KNa2Au3AsP (Cm)

This crystal was modelled from KNa2Au3As2 (R-3m; itself a constructed crystal) by replacing 50% of the As by P in an ordered pattern, then rearranging the P and As atoms into a pattern of space group Cm.

The geometry is from PBEsol (VASP, 450 eV cutoff) under symmetry constraints. Single-point runs followed with the hybrid HSE06 (VASP) and r2SCAN (GPAW). Values from the machine-learned potential PET-OMat-S follow a separate relaxation.

Computing times, on virtual CPUs of a shared Intel Xeon server
Method | k-points | One run
PBEsol (VASP) | 3×3×3 | not given
r2SCAN (GPAW) | 3×3×3 | 37 min on 8 CPUs
TASK (VASP) | 3×3×3 | not given
HSE06 (VASP) | 2×2×2 | not given
PET-OMat-S | n/a | under 1 s on 1 CPU
One run is the wall time to compute the 24-atom cell from scratch, at fixed geometry with those k-points, plus any analysis of its bands, orbitals and charges, which differs between methods.

The formation energy's elemental references include orthorhombic P.

Monoclinic, Cm (No. 8), with a = 9.997 Å, b = 17.298 Å, c = 7.200 Å, β = 117.5°
Na 2a (0.248, 0, 0.742), 4b (0.254, 0.3339, 0.764), 4b (0.085, 0.3330, 0.255), 2a (0.078, 0, 0.234)
K 4b (0.166, 0.1665, 0.998), 2a (0.668, 0, 0.002)
P 4b (0.408, 0.3346, 0.224), 2a (0.925, 0, 0.775)
As 2a (0.403, 0, 0.206), 4b (0.430, 0.1678, 0.792)
Au 4b (0.165, 0.1665, 0.492), 2a (0.668, 0, 0.508), 4b (0.414, 0.2504, 0.493), 4b (0.417, 0.4169, 0.500), 4b (0.417, 0.0836, 0.499)

At 0 K, PET-OMat-S finds no imaginary vibration in a supercell of 48 atoms.

Property | Method and value
Band gap (eV) | PBEsol gives 0.10, HSE06 gives 0.57, r2SCAN gives 0.37
Formation energy (eV/atom) | PBEsol gives −0.414, PET-OMat-S gives −0.460
Volume per atom (Å³) | PBEsol gives 23.01, PET-OMat-S gives 24.54
Bulk modulus (GPa) | PET-OMat-S gives 28

TASK in the program VASP disagrees on the band gap, giving 0.92 eV.